Relaxed structures from a DFT study of HfCl4 adsorbed on β-Si3N4(0001) with 6.0 Si-H and 6.0 NH per nm²

They can include metastable forms and reference structures, such as a clean host or a free molecule. Learned potentials proposed many of the starting structures, and made any amorphous part.

A slab (Cl4H36HfN60Si45), relaxed in r2SCAN+rVV10 with the first 60 atoms held:
146
Lattice="13.1581 0 0 -6.5791 11.3953 0 0 0 29" pbc="T T F"
H 10.907 0.976 5
H 6.859 1.361 5
H 1.971 1.461 5
H 4.328 4.775 5
H 0.28 5.159 5
H 8.55 5.26 5
H -2.251 8.573 5
H 6.859 8.957 5
H 1.971 9.058 5
H 4.546 1.866 5.36
H -0.657 2.727 5.36
H 9.268 3.005 5.359
H -2.033 5.664 5.36
H 5.922 6.525 5.36
H 2.689 6.803 5.359
H 4.546 9.463 5.36
H -0.657 10.323 5.36
H -3.89 10.602 5.359
N 8.772 0 6.197
Si 10.487 0.212 6.197
Si 7.731 1.379 6.197
Si 1.52 2.207 6.197
N -0.203 2.392 6.197
N 4.609 2.426 6.197
N 8.752 2.779 6.197
N 2.193 3.798 6.197
Si 3.908 4.011 6.197
Si 1.152 5.177 6.197
Si 8.099 6.006 6.197
N -1.97 6.225 6.197
N 6.376 6.191 6.197
N 2.173 6.577 6.197
N -4.386 7.597 6.197
Si -2.672 7.809 6.197
Si 7.731 8.975 6.197
Si 1.52 9.804 6.197
N -0.203 9.989 6.197
N 4.609 10.023 6.197
N -4.406 10.375 6.197
N 4.386 0 7.649
N 10.985 1.02 7.649
N 1.97 1.372 7.649
N 6.782 1.406 7.649
Si 5.059 1.591 7.649
Si -1.152 2.42 7.649
Si 9.251 3.586 7.649
N -2.193 3.799 7.649
N 4.406 4.818 7.649
N 0.203 5.205 7.649
N 8.549 5.171 7.649
Si -1.52 5.389 7.649
Si 5.427 6.218 7.649
Si 2.672 7.384 7.649
N 4.386 7.597 7.649
N -2.173 8.617 7.649
N 1.97 8.969 7.649
N 6.782 9.003 7.649
Si 5.059 9.188 7.649
Si -1.152 10.017 7.649
Si -3.908 11.183 7.649
N 8.773 0.001 9.111
Si 10.488 0.201 9.09
Si 7.738 1.386 9.094
Si 1.509 2.211 9.094
N -0.22 2.389 9.102
N 4.614 2.413 9.103
N 8.764 2.788 9.104
N 2.192 3.798 9.11
Si 3.908 4 9.095
Si 1.16 5.184 9.095
Si 8.089 6.009 9.095
N -1.963 6.212 9.103
N 6.361 6.191 9.104
N 2.182 6.589 9.104
N -4.386 7.596 9.109
Si -2.67 7.798 9.095
Si 7.741 8.981 9.093
Si 1.508 9.808 9.094
N -0.219 9.991 9.105
N 4.617 10.011 9.106
N -4.398 10.387 9.104
N 10.97 1.021 10.537
N 1.974 1.388 10.533
N 6.789 1.386 10.532
N 4.382 4.821 10.533
N 0.214 5.188 10.534
N 8.562 5.186 10.533
N -2.196 8.617 10.534
N 1.982 8.987 10.533
N 6.793 8.981 10.531
Si 5.073 1.59 10.569
Si -1.154 2.411 10.57
Si 9.246 3.601 10.568
Si -1.502 5.391 10.569
Si 5.419 6.202 10.569
Si 2.664 7.4 10.568
Si 5.083 9.183 10.566
Si -1.167 10.002 10.569
Si -3.921 11.197 10.572
N 4.381 0 10.682
N -2.189 3.798 10.678
N 4.387 7.598 10.683
N 8.708 2.736 11.95
Si 10.453 0.226 11.971
Si 7.697 1.354 12.005
Si 1.563 2.2 12.007
N -0.148 2.371 11.962
N 4.604 2.493 11.952
Si 3.894 4.054 12.008
Si 1.123 5.154 12.009
Si 8.141 5.992 12.009
N 6.435 6.159 11.951
N -1.975 6.286 11.955
N 2.12 6.547 11.954
Si -2.682 7.847 12.01
Si 7.699 8.938 12.009
Si 1.55 9.786 12.007
N -0.151 9.96 11.954
N 4.612 10.086 11.958
N -4.47 10.338 11.955
N 2.187 11.392 12.135
N 2.191 3.803 12.155
N -4.385 7.593 12.154
H -0.565 2.865 12.744
H 4.546 1.936 12.795
H 9.169 3.018 12.807
H -2.029 5.726 12.797
H 5.978 6.467 12.8
H 2.622 6.784 12.8
H 4.546 9.529 12.801
H -0.611 10.255 12.805
H -3.992 10.595 12.809
H 10.923 1.014 13.182
H 2.035 1.401 13.156
H 6.794 1.361 13.175
H 4.366 4.841 13.169
H 0.206 5.166 13.168
H 8.583 5.189 13.169
H -2.213 8.635 13.171
H 6.774 8.936 13.161
H 2.004 8.998 13.173
Cl 10.976 3.453 14.639
Cl 13.107 0.058 14.882
Hf 11.205 1.249 15.424
Cl 2.71 11.351 15.474
Cl 11.542 1.67 17.666

A slab (Cl4H36HfN60Si45), relaxed in r2SCAN+rVV10 with the first 60 atoms held:
146
Lattice="13.1581 0 0 -6.5791 11.3953 0 0 0 29" pbc="T T F"
H 10.907 0.976 5
H 6.859 1.361 5
H 1.971 1.461 5
H 4.328 4.775 5
H 0.28 5.159 5
H 8.55 5.26 5
H -2.251 8.573 5
H 6.859 8.957 5
H 1.971 9.058 5
H 4.546 1.866 5.36
H -0.657 2.727 5.36
H 9.268 3.005 5.359
H -2.033 5.664 5.36
H 5.922 6.525 5.36
H 2.689 6.803 5.359
H 4.546 9.463 5.36
H -0.657 10.323 5.36
H -3.89 10.602 5.359
N 8.772 0 6.197
Si 10.487 0.212 6.197
Si 7.731 1.379 6.197
Si 1.52 2.207 6.197
N -0.203 2.392 6.197
N 4.609 2.426 6.197
N 8.752 2.779 6.197
N 2.193 3.798 6.197
Si 3.908 4.011 6.197
Si 1.152 5.177 6.197
Si 8.099 6.006 6.197
N -1.97 6.225 6.197
N 6.376 6.191 6.197
N 2.173 6.577 6.197
N -4.386 7.597 6.197
Si -2.672 7.809 6.197
Si 7.731 8.975 6.197
Si 1.52 9.804 6.197
N -0.203 9.989 6.197
N 4.609 10.023 6.197
N -4.406 10.375 6.197
N 4.386 0 7.649
N 10.985 1.02 7.649
N 1.97 1.372 7.649
N 6.782 1.406 7.649
Si 5.059 1.591 7.649
Si -1.152 2.42 7.649
Si 9.251 3.586 7.649
N -2.193 3.799 7.649
N 4.406 4.818 7.649
N 0.203 5.205 7.649
N 8.549 5.171 7.649
Si -1.52 5.389 7.649
Si 5.427 6.218 7.649
Si 2.672 7.384 7.649
N 4.386 7.597 7.649
N -2.173 8.617 7.649
N 1.97 8.969 7.649
N 6.782 9.003 7.649
Si 5.059 9.188 7.649
Si -1.152 10.017 7.649
Si -3.908 11.183 7.649
N 8.773 -0.001 9.11
Si 10.489 0.202 9.094
Si 7.74 1.385 9.094
Si 1.509 2.213 9.093
N -0.218 2.394 9.103
N 4.616 2.413 9.104
N 8.76 2.792 9.103
N 2.193 3.799 9.109
Si 3.909 4 9.094
Si 1.16 5.184 9.094
Si 8.089 6.01 9.094
N -1.963 6.212 9.104
N 6.362 6.194 9.102
N 2.181 6.59 9.103
N -4.386 7.598 9.116
Si -2.668 7.798 9.095
Si 7.739 8.982 9.095
Si 1.509 9.808 9.095
N -0.219 9.988 9.104
N 4.621 10.011 9.103
N -4.401 10.389 9.103
N 10.966 1.021 10.531
N 1.983 1.393 10.532
N 6.793 1.385 10.533
N 4.383 4.82 10.533
N 0.213 5.185 10.534
N 8.568 5.192 10.531
N -2.196 8.618 10.536
N 1.982 8.988 10.534
N 6.791 8.981 10.546
Si 5.078 1.591 10.569
Si -1.159 2.404 10.569
Si 9.244 3.601 10.568
Si -1.502 5.386 10.568
Si 5.417 6.204 10.565
Si 2.661 7.399 10.569
Si 5.07 9.187 10.569
Si -1.16 10.002 10.57
Si -3.915 11.205 10.562
N 4.386 0 10.681
N -2.192 3.797 10.681
N 4.384 7.597 10.679
N 6.438 6.167 11.942
N 4.607 10.089 11.95
N -4.46 10.346 11.946
Si 10.477 0.256 12.006
Si 7.702 1.347 12.008
Si 1.563 2.197 12.009
N -0.143 2.362 11.952
N 4.605 2.492 11.952
N 8.697 2.743 11.951
Si 3.897 4.053 12.008
Si 1.122 5.146 12.009
Si 8.14 5.989 12.009
N -1.975 6.285 11.953
N 2.119 6.54 11.953
Si -2.671 7.848 12.014
Si 7.73 8.946 11.992
Si 1.561 9.794 12.009
N -0.145 9.961 11.954
N 8.774 -0.001 12.157
N 2.194 3.799 12.157
N -4.383 7.596 12.174
H 4.563 1.94 12.8
H -0.602 2.666 12.8
H 9.2 2.978 12.797
H -2.017 5.732 12.799
H 5.971 6.399 12.809
H 2.62 6.779 12.799
H 4.493 9.526 12.784
H -0.601 10.275 12.8
H -3.948 10.568 12.79
H 10.945 1.057 13.157
H 2.009 1.392 13.168
H 6.786 1.361 13.17
H 4.37 4.841 13.168
H 0.206 5.16 13.17
H 8.592 5.185 13.162
H -2.2 8.633 13.172
H 2.011 8.993 13.169
H 6.828 8.981 13.224
Cl 6.69 6.68 15.235
Cl -4.22 9.976 15.25
Cl 4.96 10.161 15.258
Hf 6.892 8.951 15.665
Cl 6.908 8.938 17.965
